Relaxed crystal structures

BaB2O4 (Imma), relaxed in r2SCAN:
{"group": "Imma", "cell": {"a": 7.338, "b": 10.408, "c": 4.299}, "sites": [["Ba", "4e", 0, 0.25, 0.4099], ["B", "8f", 0.1407, 0, 0], ["O", "8h", 0, 0.0956, 0.8939], ["O", "8g", 0.25, 0.0577, 0.25]]}

BaB2O4 (Pnnm), relaxed in r2SCAN:
{"group": "Pnnm", "cell": {"a": 6.946, "b": 10.205, "c": 4.695}, "sites": [["Ba", "4g", 0.0417, 0.2266, 0], ["B", "4g", 0.273, 0.5134, 0], ["B", "4g", 0.3627, 0.9708, 0], ["O", "4g", 0.3062, 0.6413, 0], ["O", "4g", 0.4501, 0.102, 0], ["O", "8h", 0.2451, 0.9379, 0.2514]]}

BaB2O4 (P-1), relaxed in r2SCAN:
{"group": "P-1", "cell": {"a": 4.683, "b": 6.443, "c": 6.969, "alpha": 119.71, "beta": 89.56, "gamma": 110.41}, "sites": [["Ba", "2i", 0.7795, 0.5542, 0.2427], ["B", "2i", 0.953, 0.9201, 0.8323], ["B", "2i", 0.4826, -0.0187, 0.7174], ["O", "2i", 0.0825, 0.1932, 0.0215], ["O", "2i", 0.1593, 0.842, 0.6752], ["O", "2i", 0.651, 0.8304, 0.6932], ["O", "2i", 0.6124, 0.229, 0.7764]]}

Ba2ZnB6O12 (R-3), relaxed in r2SCAN:
{"group": "R-3", "cell": {"a": 7.076, "c": 16.616}, "sites": [["Ba", "6c", 0, 0, 0.2892], ["Zn", "3b", 0, 0, 0.5], ["B", "18f", 0.1687, 0.2241, 0.0891], ["O", "18f", 0.3305, 0.4284, 0.0867], ["O", "18f", 0.2151, 0.0524, 0.0895]]}
